Relaxed surfaces of AgAu7 (Fm-3m)

Miller indices refer to the conventional cell with roughly a = 8.3 Å. A slab's termination, or an adsorbate's site, needn't be the most stable one. Unless it was free, the lattice is the bulk crystal's, which may come from another functional.

A (111) slab (2 Ag and 14 Au atoms), relaxed in r2SCAN with the first 8 atoms held:
16
Lattice="5.8271 0 0 -2.9135 5.0464 0 0 0 21.5367" pbc="T T F"
Au 0 1.691 5.939
Au -1.449 4.201 5.939
Au 1.449 4.201 5.939
Au 2.914 1.682 5.952
Au 1.457 0.841 8.329
Au 4.37 0.841 8.329
Ag 0 3.364 8.329
Au 2.914 3.364 8.329
Au 0 0 10.661
Au 2.914 0.005 10.673
Au 1.461 2.52 10.673
Au 4.366 2.52 10.673
Au 0 1.68 13.041
Au -1.459 4.207 13.041
Au 1.459 4.207 13.041
Ag 2.914 1.682 13.121

A (111) slab with O added as an adsorbate (6 Ag, 42 Au and 1 O atoms), relaxed in r2SCAN with the first 24 atoms held:
49
Lattice="0 10.0927 0 -8.7406 5.0464 0 0 0 21.5367" pbc="T T F"
Au 0 1.691 5.939
Au -7.276 4.201 5.939
Au -4.378 4.201 5.939
Au -1.449 4.201 5.939
Au -2.914 6.737 5.939
Au -7.291 9.247 5.939
Au -4.363 9.247 5.939
Au -1.464 9.247 5.939
Au -5.827 11.784 5.939
Au -2.914 1.682 5.952
Au -5.827 6.728 5.952
Au 0 6.728 5.952
Au -1.457 0.841 8.329
Ag -5.827 3.364 8.329
Au -2.914 3.364 8.329
Ag 0 3.364 8.329
Au -7.284 5.887 8.329
Au -4.37 5.887 8.329
Au -1.457 5.887 8.329
Au -5.827 8.411 8.329
Ag -2.914 8.411 8.329
Au 0 8.411 8.329
Au -7.284 10.934 8.329
Au -4.37 10.934 8.329
Au -4.393 2.536 10.734
Au -1.48 2.53 10.669
Au -8.726 5.038 10.702
Au -5.827 5.02 10.734
Au -2.928 5.038 10.702
Au -7.278 7.546 10.669
Au -4.376 7.546 10.669
Au -1.434 7.576 10.669
Au -8.723 10.109 10.669
Au -5.827 10.11 10.702
Au -2.931 10.109 10.669
Au -7.261 12.629 10.734
Ag -2.925 1.689 13.101
Au -0.06 1.727 13.059
Au -1.388 4.234 13.059
Ag -5.827 6.715 13.101
Au -2.854 6.774 13.059
Au -7.293 9.177 13.059
Au -4.361 9.177 13.059
Au -1.526 9.281 13.059
Ag -8.729 11.782 13.101
Au -7.477 4.317 13.158
Au -4.177 4.317 13.158
Au -5.827 11.551 13.158
O -5.827 3.364 14.108

A (111) slab with O added as an adsorbate (6 Ag, 42 Au and 1 O atoms), relaxed in r2SCAN with the first 24 atoms held:
49
Lattice="0 10.0927 0 -8.7406 5.0464 0 0 0 21.5367" pbc="T T F"
Au 0 1.691 5.939
Au -7.276 4.201 5.939
Au -4.378 4.201 5.939
Au -1.449 4.201 5.939
Au -2.914 6.737 5.939
Au -7.291 9.247 5.939
Au -4.363 9.247 5.939
Au -1.464 9.247 5.939
Au -5.827 11.784 5.939
Au -2.914 1.682 5.952
Au -5.827 6.728 5.952
Au 0 6.728 5.952
Au -1.457 0.841 8.329
Ag -5.827 3.364 8.329
Au -2.914 3.364 8.329
Ag 0 3.364 8.329
Au -7.284 5.887 8.329
Au -4.37 5.887 8.329
Au -1.457 5.887 8.329
Au -5.827 8.411 8.329
Ag -2.914 8.411 8.329
Au 0 8.411 8.329
Au -7.284 10.934 8.329
Au -4.37 10.934 8.329
Au -2.908 5.02 10.645
Au -5.802 10.101 10.645
Au -0.002 0.001 10.71
Au -4.34 2.506 10.718
Au -1.45 2.495 10.708
Au -5.82 5.055 10.67
Au -7.277 7.551 10.726
Au -4.357 7.562 10.672
Au -1.437 7.574 10.726
Au -8.728 10.085 10.672
Au -2.886 10.101 10.708
Au -7.288 12.605 10.67
Au -7.219 4.168 13
Au -1.452 4.235 13.015
Au -2.922 6.664 13.049
Au -4.394 9.233 13.015
Au -7.232 9.292 13.049
Au -4.361 4.219 13.069
Ag -5.77 6.716 13.142
Au -8.588 6.842 13.106
Au -1.478 9.063 13.106
Ag -8.701 11.732 13.142
Au -5.834 11.76 13.069
Ag -3 1.732 13.2
O -1.299 0.75 14.198

A (111) slab with O added as an adsorbate (6 Ag, 42 Au and 1 O atoms), relaxed in r2SCAN with the first 24 atoms held:
49
Lattice="0 10.0927 0 -8.7406 5.0464 0 0 0 21.5367" pbc="T T F"
Au 0 1.691 5.939
Au -7.276 4.201 5.939
Au -4.378 4.201 5.939
Au -1.449 4.201 5.939
Au -2.914 6.737 5.939
Au -7.291 9.247 5.939
Au -4.363 9.247 5.939
Au -1.464 9.247 5.939
Au -5.827 11.784 5.939
Au -2.914 1.682 5.952
Au -5.827 6.728 5.952
Au 0 6.728 5.952
Au -1.457 0.841 8.329
Ag -5.827 3.364 8.329
Au -2.914 3.364 8.329
Ag 0 3.364 8.329
Au -7.284 5.887 8.329
Au -4.37 5.887 8.329
Au -1.457 5.887 8.329
Au -5.827 8.411 8.329
Ag -2.914 8.411 8.329
Au 0 8.411 8.329
Au -7.284 10.934 8.329
Au -4.37 10.934 8.329
Au -2.914 5.046 10.644
Au -5.827 10.093 10.644
Au 0 0 10.736
Au -4.332 2.501 10.68
Au -1.429 2.495 10.723
Au -5.865 5.036 10.723
Au 0 5.09 10.68
Au -7.311 7.542 10.723
Au -4.408 7.548 10.68
Au -1.446 7.607 10.723
Au -2.876 10.083 10.723
Au -7.294 12.654 10.723
Ag -2.891 1.669 13.129
Au -4.303 4.175 13.052
Au -1.464 4.279 13.052
Ag -5.85 6.715 13.129
Au -2.973 6.685 13.052
Ag 0 6.755 13.129
Au -4.437 9.221 13.052
Au -7.276 9.325 13.052
Au -5.767 11.732 13.052
Au 0 1.94 13.293
Au -7.061 4.077 13.293
Au -1.68 9.123 13.293
O 0 0 14.148

A (111) slab with OH added as an adsorbate (6 Ag, 42 Au, 1 H and 1 O atoms), relaxed in r2SCAN with the first 24 atoms held:
50
Lattice="0 10.0927 0 -8.7406 5.0464 0 0 0 21.5367" pbc="T T F"
Au 0 1.691 5.939
Au -7.276 4.201 5.939
Au -4.378 4.201 5.939
Au -1.449 4.201 5.939
Au -2.914 6.737 5.939
Au -7.291 9.247 5.939
Au -4.363 9.247 5.939
Au -1.464 9.247 5.939
Au -5.827 11.784 5.939
Au -2.914 1.682 5.952
Au -5.827 6.728 5.952
Au 0 6.728 5.952
Au -1.457 0.841 8.329
Ag -5.827 3.364 8.329
Au -2.914 3.364 8.329
Ag 0 3.364 8.329
Au -7.284 5.887 8.329
Au -4.37 5.887 8.329
Au -1.457 5.887 8.329
Au -5.827 8.411 8.329
Ag -2.914 8.411 8.329
Au 0 8.411 8.329
Au -7.284 10.934 8.329
Au -4.37 10.934 8.329
Au -0.014 0.008 10.728
Au -4.355 2.515 10.7
Au -1.456 2.496 10.722
Au -2.912 5.017 10.652
Au -5.827 5.056 10.669
Au -7.267 7.561 10.698
Au -4.349 7.562 10.673
Au -1.441 7.56 10.698
Au -8.723 10.079 10.673
Au -5.801 10.106 10.652
Au -2.89 10.106 10.722
Au -7.292 12.611 10.669
Au -7.24 4.18 13.016
Au -1.44 4.232 13.029
Au -4.385 9.225 13.029
Au -4.384 4.224 13.079
Au -2.932 6.638 13.078
Ag -5.754 6.721 13.149
Au -8.527 6.866 13.064
Au -1.469 8.998 13.064
Au -7.214 9.313 13.078
Ag -8.698 11.716 13.149
Au -5.85 11.777 13.079
Ag -3.05 1.761 13.151
O -1.366 0.789 14.338
H -1.237 0.714 15.289

A (111) slab with OH added as an adsorbate (6 Ag, 42 Au, 1 H and 1 O atoms), relaxed in r2SCAN with the first 24 atoms held:
50
Lattice="0 10.0927 0 -8.7406 5.0464 0 0 0 21.5367" pbc="T T F"
Au 0 1.691 5.939
Au -7.276 4.201 5.939
Au -4.378 4.201 5.939
Au -1.449 4.201 5.939
Au -2.914 6.737 5.939
Au -7.291 9.247 5.939
Au -4.363 9.247 5.939
Au -1.464 9.247 5.939
Au -5.827 11.784 5.939
Au -2.914 1.682 5.952
Au -5.827 6.728 5.952
Au 0 6.728 5.952
Au -1.457 0.841 8.329
Ag -5.827 3.364 8.329
Au -2.914 3.364 8.329
Ag 0 3.364 8.329
Au -7.284 5.887 8.329
Au -4.37 5.887 8.329
Au -1.457 5.887 8.329
Au -5.827 8.411 8.329
Ag -2.914 8.411 8.329
Au 0 8.411 8.329
Au -7.284 10.934 8.329
Au -4.37 10.934 8.329
Au -0.011 0.006 10.668
Au -1.483 2.539 10.674
Au -2.903 5.053 10.668
Au -7.285 7.539 10.674
Au -4.369 7.539 10.674
Au -1.431 7.586 10.674
Au -8.714 10.107 10.674
Au -5.827 10.08 10.667
Au -2.94 10.107 10.674
Au -4.394 2.537 10.752
Au -5.827 5.019 10.752
Au -7.26 12.63 10.752
Ag -2.93 1.692 13.1
Au -0.083 1.745 13.085
Au -1.362 4.247 13.085
Au -7.539 4.353 13.071
Au -4.115 4.353 13.071
Ag -5.827 6.71 13.1
Au -2.83 6.791 13.085
Au -7.296 9.149 13.085
Au -4.358 9.149 13.085
Au -1.552 9.293 13.085
Au -5.827 11.48 13.071
Ag -8.724 11.785 13.1
O -5.827 3.365 14.239
H -5.827 3.364 15.204

A (111) slab with OH added as an adsorbate (6 Ag, 42 Au, 1 H and 1 O atoms), relaxed in r2SCAN with the first 24 atoms held:
50
Lattice="0 10.0927 0 -8.7406 5.0464 0 0 0 21.5367" pbc="T T F"
Au 0 1.691 5.939
Au -7.276 4.201 5.939
Au -4.378 4.201 5.939
Au -1.449 4.201 5.939
Au -2.914 6.737 5.939
Au -7.291 9.247 5.939
Au -4.363 9.247 5.939
Au -1.464 9.247 5.939
Au -5.827 11.784 5.939
Au -2.914 1.682 5.952
Au -5.827 6.728 5.952
Au 0 6.728 5.952
Au -1.457 0.841 8.329
Ag -5.827 3.364 8.329
Au -2.914 3.364 8.329
Ag 0 3.364 8.329
Au -7.284 5.887 8.329
Au -4.37 5.887 8.329
Au -1.457 5.887 8.329
Au -5.827 8.411 8.329
Ag -2.914 8.411 8.329
Au 0 8.411 8.329
Au -7.284 10.934 8.329
Au -4.37 10.934 8.329
Au 0 0.023 10.709
Au -4.35 2.53 10.692
Au -1.445 2.522 10.726
Au -5.832 5.067 10.692
Au -2.918 5.053 10.662
Au 0 5.063 10.685
Au -7.295 7.568 10.726
Au -4.39 7.576 10.692
Au -1.454 7.575 10.677
Au -5.822 10.099 10.662
Au -2.908 10.113 10.692
Au -7.287 12.622 10.677
Au -1.484 9.215 13.043
Au -7.257 14.262 13.043
Au 0 1.729 13.075
Au -4.358 4.224 13.073
Au -1.475 4.302 13.053
Au -2.945 6.748 13.076
Ag 0 6.763 13.147
Au -7.265 9.348 13.053
Au -4.382 9.27 13.073
Au -5.795 11.794 13.076
Ag -2.917 1.695 13.154
Ag -5.824 6.741 13.154
O 0 1.571 15.126
H 0 2.473 15.468

A (111) slab with H added as an adsorbate (6 Ag, 42 Au and 1 H atoms), relaxed in r2SCAN with the first 24 atoms held:
49
Lattice="0 10.0927 0 -8.7406 5.0464 0 0 0 21.5367" pbc="T T F"
Au 0 1.691 5.939
Au -7.276 4.201 5.939
Au -4.378 4.201 5.939
Au -1.449 4.201 5.939
Au -2.914 6.737 5.939
Au -7.291 9.247 5.939
Au -4.363 9.247 5.939
Au -1.464 9.247 5.939
Au -5.827 11.784 5.939
Au -2.914 1.682 5.952
Au -5.827 6.728 5.952
Au 0 6.728 5.952
Au -1.457 0.841 8.329
Ag -5.827 3.364 8.329
Au -2.914 3.364 8.329
Ag 0 3.364 8.329
Au -7.284 5.887 8.329
Au -4.37 5.887 8.329
Au -1.457 5.887 8.329
Au -5.827 8.411 8.329
Ag -2.914 8.411 8.329
Au 0 8.411 8.329
Au -7.284 10.934 8.329
Au -4.37 10.934 8.329
Au 0 0.006 10.684
Au -4.361 2.521 10.687
Au -1.456 2.524 10.698
Au -2.909 5.044 10.684
Au 0 5.046 10.698
Au -5.83 5.055 10.687
Au -7.285 7.57 10.698
Au -4.379 7.568 10.687
Au -1.451 7.563 10.687
Au -5.832 10.09 10.684
Au -2.91 10.101 10.687
Au -7.29 12.609 10.687
Au 0 1.592 13.124
Au -4.385 4.206 13.08
Au -1.535 4.25 13.124
Ag -5.817 6.723 13.137
Au -2.921 6.741 13.08
Ag 0 6.74 13.137
Au -1.463 9.239 13.08
Au -7.206 9.297 13.124
Au -4.356 9.252 13.08
Au -5.819 11.787 13.08
Ag -2.923 11.769 13.137
Au -7.277 14.285 13.08
H 0 3.364 13.771

A (111) slab with H added as an adsorbate (6 Ag, 42 Au and 1 H atoms), relaxed in r2SCAN with the first 24 atoms held:
49
Lattice="0 10.0927 0 -8.7406 5.0464 0 0 0 21.5367" pbc="T T F"
Au 0 1.691 5.939
Au -7.276 4.201 5.939
Au -4.378 4.201 5.939
Au -1.449 4.201 5.939
Au -2.914 6.737 5.939
Au -7.291 9.247 5.939
Au -4.363 9.247 5.939
Au -1.464 9.247 5.939
Au -5.827 11.784 5.939
Au -2.914 1.682 5.952
Au -5.827 6.728 5.952
Au 0 6.728 5.952
Au -1.457 0.841 8.329
Ag -5.827 3.364 8.329
Au -2.914 3.364 8.329
Ag 0 3.364 8.329
Au -7.284 5.887 8.329
Au -4.37 5.887 8.329
Au -1.457 5.887 8.329
Au -5.827 8.411 8.329
Ag -2.914 8.411 8.329
Au 0 8.411 8.329
Au -7.284 10.934 8.329
Au -4.37 10.934 8.329
Au 0 0 10.676
Au -4.36 2.517 10.702
Au -1.461 2.516 10.69
Au -2.914 5.045 10.672
Au -0.003 5.049 10.691
Au -5.826 5.057 10.69
Au -7.289 7.556 10.715
Au -4.374 7.571 10.691
Au -1.447 7.58 10.715
Au -5.826 10.094 10.672
Au -2.909 10.1 10.69
Au -7.293 12.61 10.69
Au -7.256 4.189 13.048
Au -4.361 4.211 13.088
Au -1.469 4.23 13.077
Au -2.919 6.722 13.086
Au -8.701 6.794 13.138
Au -1.494 9.184 13.138
Au -7.281 9.26 13.086
Au -4.398 9.25 13.077
Au -5.827 11.764 13.088
Ag -2.938 1.696 13.163
Ag -5.812 6.721 13.158
Ag -8.727 11.765 13.158
H -1.104 0.637 13.951

A (111) slab with H added as an adsorbate (6 Ag, 42 Au and 1 H atoms), relaxed in r2SCAN with the first 24 atoms held:
49
Lattice="0 10.0927 0 -8.7406 5.0464 0 0 0 21.5367" pbc="T T F"
Au 0 1.691 5.939
Au -7.276 4.201 5.939
Au -4.378 4.201 5.939
Au -1.449 4.201 5.939
Au -2.914 6.737 5.939
Au -7.291 9.247 5.939
Au -4.363 9.247 5.939
Au -1.464 9.247 5.939
Au -5.827 11.784 5.939
Au -2.914 1.682 5.952
Au -5.827 6.728 5.952
Au 0 6.728 5.952
Au -1.457 0.841 8.329
Ag -5.827 3.364 8.329
Au -2.914 3.364 8.329
Ag 0 3.364 8.329
Au -7.284 5.887 8.329
Au -4.37 5.887 8.329
Au -1.457 5.887 8.329
Au -5.827 8.411 8.329
Ag -2.914 8.411 8.329
Au 0 8.411 8.329
Au -7.284 10.934 8.329
Au -4.37 10.934 8.329
Au 0 0 10.669
Au -4.361 2.518 10.689
Au -1.455 2.512 10.7
Au -2.914 5.046 10.668
Au -5.838 5.05 10.7
Au 0 5.057 10.689
Au -7.286 7.558 10.7
Au -4.38 7.564 10.689
Au -1.448 7.577 10.7
Au -5.827 10.093 10.668
Au -2.903 10.097 10.7
Au -7.293 12.623 10.7
Ag -2.928 1.69 13.149
Au 0 1.749 13.134
Au -7.226 4.172 13.134
Au -4.359 4.21 13.077
Au -1.466 4.213 13.077
Ag -5.813 6.737 13.149
Au -2.915 6.717 13.077
Ag 0 6.712 13.149
Au -1.515 9.218 13.134
Au -7.275 9.259 13.077
Au -4.381 9.256 13.077
Au -5.825 11.763 13.077
H 0 0 13.848

A (111) slab with H added as an adsorbate (6 Ag, 42 Au and 1 H atoms), relaxed in r2SCAN with the first 24 atoms held:
49
Lattice="0 10.0927 0 -8.7406 5.0464 0 0 0 21.5367" pbc="T T F"
Au 0 1.691 5.939
Au -7.276 4.201 5.939
Au -4.378 4.201 5.939
Au -1.449 4.201 5.939
Au -2.914 6.737 5.939
Au -7.291 9.247 5.939
Au -4.363 9.247 5.939
Au -1.464 9.247 5.939
Au -5.827 11.784 5.939
Au -2.914 1.682 5.952
Au -5.827 6.728 5.952
Au 0 6.728 5.952
Au -1.457 0.841 8.329
Ag -5.827 3.364 8.329
Au -2.914 3.364 8.329
Ag 0 3.364 8.329
Au -7.284 5.887 8.329
Au -4.37 5.887 8.329
Au -1.457 5.887 8.329
Au -5.827 8.411 8.329
Ag -2.914 8.411 8.329
Au 0 8.411 8.329
Au -7.284 10.934 8.329
Au -4.37 10.934 8.329
Au 0 0.017 10.691
Au -4.356 2.529 10.694
Au -1.449 2.518 10.715
Au -2.915 5.05 10.672
Au -5.831 5.063 10.694
Au 0 5.058 10.691
Au -7.292 7.564 10.715
Au -4.384 7.575 10.694
Au -1.452 7.577 10.687
Au -5.826 10.096 10.672
Au -2.909 10.109 10.694
Au -7.289 12.624 10.687
Au 0 1.693 13.102
Au -4.361 4.217 13.084
Au -1.472 4.265 13.068
Au -2.93 6.74 13.081
Au -1.478 9.226 13.068
Au -7.268 9.312 13.068
Au -4.379 9.264 13.084
Au -5.81 11.786 13.081
Au -7.263 14.273 13.068
Ag -2.925 1.691 13.151
Ag -5.816 6.737 13.151
Ag 0 6.749 13.151
H 0 1.653 14.685

A (111) slab with CO2H added as an adsorbate (2 Ag, 14 Au, 1 C, 1 H and 2 O atoms), relaxed in RPBE with the first 8 atoms held:
20
Lattice="5.9369 0 0 -2.9684 5.1415 0 0 0 21.6712" pbc="T T F"
Au -1.478 2.574 5.937
Au 1.478 2.574 5.937
Au 0 5.134 5.937
Au 0 0 5.956
Au 1.484 0.857 8.374
Au 4.453 0.857 8.374
Ag 0 3.428 8.374
Au 2.968 3.428 8.374
Au 2.933 1.743 10.747
Au -1.512 4.331 10.739
Au -0.016 1.735 10.775
Au 1.479 4.263 10.808
Au 2.936 0.077 13.121
Au 4.375 2.665 13.106
Ag -0.042 0.084 13.228
Au 1.436 2.688 13.425
C 1.165 2.161 15.457
O 0.571 1.142 15.759
H 2.1 3.738 16.013
O 1.655 2.971 16.421

A (111) slab with CO2H added as an adsorbate (2 Ag, 14 Au, 1 C, 1 H and 2 O atoms), relaxed in RPBE with the first 8 atoms held:
20
Lattice="5.9369 0 0 -2.9684 5.1415 0 0 0 21.6712" pbc="T T F"
Ag 0 0 5.867
Au 2.968 0 5.946
Au -1.484 2.571 5.946
Au 1.484 2.571 5.946
Au 0 1.714 8.374
Au 2.968 1.714 8.374
Au -1.484 4.285 8.374
Au 1.484 4.285 8.374
Ag 0.003 3.436 10.75
Au 1.466 0.845 10.767
Au 4.476 0.849 10.78
Au 2.976 3.446 10.769
Au 1.482 2.587 13.125
Au 2.976 0.002 13.159
Au -1.461 2.591 13.158
Au 0.022 0.035 13.496
C 2.875 4.981 15.619
H 0.819 1.52 15.779
O 2.347 4.018 16.113
O 0.446 0.828 16.36

A (111) slab with CO added as an adsorbate (6 Ag, 42 Au, 1 C and 1 O atoms), relaxed in r2SCAN with the first 24 atoms held:
50
Lattice="0 10.0927 0 -8.7406 5.0464 0 0 0 21.5367" pbc="T T F"
Au 0 1.691 5.939
Au -7.276 4.201 5.939
Au -4.378 4.201 5.939
Au -1.449 4.201 5.939
Au -2.914 6.737 5.939
Au -7.291 9.247 5.939
Au -4.363 9.247 5.939
Au -1.464 9.247 5.939
Au -5.827 11.784 5.939
Au -2.914 1.682 5.952
Au -5.827 6.728 5.952
Au 0 6.728 5.952
Au -1.457 0.841 8.329
Ag -5.827 3.364 8.329
Au -2.914 3.364 8.329
Ag 0 3.364 8.329
Au -7.284 5.887 8.329
Au -4.37 5.887 8.329
Au -1.457 5.887 8.329
Au -5.827 8.411 8.329
Ag -2.914 8.411 8.329
Au 0 8.411 8.329
Au -7.284 10.934 8.329
Au -4.37 10.934 8.329
Au -4.368 2.522 10.681
Au -1.453 2.502 10.708
Au -8.738 5.045 10.7
Au -5.825 5.063 10.68
Au -2.91 5.054 10.663
Au -0.014 5.056 10.685
Au -7.311 7.547 10.731
Au -4.385 7.577 10.685
Au -1.451 7.604 10.731
Au -5.832 10.086 10.663
Au -2.893 10.1 10.708
Au -7.297 12.606 10.68
Au -7.2 4.157 13.025
Ag -2.97 1.715 13.112
Au -4.352 4.217 13.08
Au -1.474 4.238 13.071
Au -2.936 6.705 13.074
Au -4.407 9.25 13.071
Au -7.275 9.283 13.074
Au -5.828 11.753 13.08
Ag -5.817 6.724 13.155
Au -8.695 6.836 13.195
Au -1.527 9.159 13.194
Ag -8.732 11.768 13.155
C -0.764 0.441 14.632
O -0.756 0.436 15.79

A (111) slab with CO added as an adsorbate (6 Ag, 42 Au, 1 C and 1 O atoms), relaxed in r2SCAN with the first 24 atoms held:
50
Lattice="0 10.0927 0 -8.7406 5.0464 0 0 0 21.5367" pbc="T T F"
Au 0 1.691 5.939
Au -7.276 4.201 5.939
Au -4.378 4.201 5.939
Au -1.449 4.201 5.939
Au -2.914 6.737 5.939
Au -7.291 9.247 5.939
Au -4.363 9.247 5.939
Au -1.464 9.247 5.939
Au -5.827 11.784 5.939
Au -2.914 1.682 5.952
Au -5.827 6.728 5.952
Au 0 6.728 5.952
Au -1.457 0.841 8.329
Ag -5.827 3.364 8.329
Au -2.914 3.364 8.329
Ag 0 3.364 8.329
Au -7.284 5.887 8.329
Au -4.37 5.887 8.329
Au -1.457 5.887 8.329
Au -5.827 8.411 8.329
Ag -2.914 8.411 8.329
Au 0 8.411 8.329
Au -7.284 10.934 8.329
Au -4.37 10.934 8.329
Au 0 0.02 10.727
Au -4.365 2.534 10.682
Au -1.443 2.509 10.745
Au -2.922 5.049 10.659
Au -5.83 5.058 10.684
Au 0 5.05 10.685
Au -7.298 7.555 10.745
Au -4.376 7.58 10.682
Au -1.448 7.564 10.675
Au -5.819 10.095 10.659
Au -2.911 10.104 10.684
Au -7.292 12.611 10.675
Au 0 1.711 13.144
Au -4.358 4.218 13.083
Au -1.483 4.29 13.058
Ag -5.789 6.734 13.119
Au -2.926 6.741 13.083
Ag 0 6.756 13.149
Au -1.497 9.212 13.052
Au -7.258 9.336 13.058
Au -4.382 9.264 13.083
Au -5.815 11.787 13.083
Ag -2.951 11.781 13.119
Au -7.244 14.259 13.052
C -0.001 1.644 15.143
O -0.001 1.611 16.276

A (111) slab with CO added as an adsorbate (6 Ag, 42 Au, 1 C and 1 O atoms), relaxed in r2SCAN with the first 24 atoms held:
50
Lattice="0 10.0927 0 -8.7406 5.0464 0 0 0 21.5367" pbc="T T F"
Au 0 1.691 5.939
Au -7.276 4.201 5.939
Au -4.378 4.201 5.939
Au -1.449 4.201 5.939
Au -2.914 6.737 5.939
Au -7.291 9.247 5.939
Au -4.363 9.247 5.939
Au -1.464 9.247 5.939
Au -5.827 11.784 5.939
Au -2.914 1.682 5.952
Au -5.827 6.728 5.952
Au 0 6.728 5.952
Au -1.457 0.841 8.329
Ag -5.827 3.364 8.329
Au -2.914 3.364 8.329
Ag 0 3.364 8.329
Au -7.284 5.887 8.329
Au -4.37 5.887 8.329
Au -1.457 5.887 8.329
Au -5.827 8.411 8.329
Ag -2.914 8.411 8.329
Au 0 8.411 8.329
Au -7.284 10.934 8.329
Au -4.37 10.934 8.329
Au -4.383 2.531 10.716
Au -1.468 2.518 10.684
Au -8.729 5.04 10.695
Au -5.827 5.031 10.716
Au -2.925 5.04 10.695
Au -7.274 7.563 10.684
Au -4.38 7.563 10.684
Au -1.446 7.564 10.684
Au -8.74 10.105 10.684
Au -5.827 10.106 10.695
Au -2.914 10.105 10.684
Au -7.271 12.623 10.716
Ag -2.904 1.677 13.131
Au -0.021 1.707 13.077
Au -1.425 4.211 13.077
Ag -5.827 6.739 13.131
Ag -0.009 6.723 13.131
Au -2.893 6.753 13.077
Au -7.295 9.221 13.077
Au -4.359 9.221 13.077
Au -1.488 9.257 13.077
Au -7.403 4.274 13.179
Au -4.251 4.274 13.179
Au -5.827 11.637 13.179
C -5.827 3.364 14.434
O -5.827 3.364 15.604
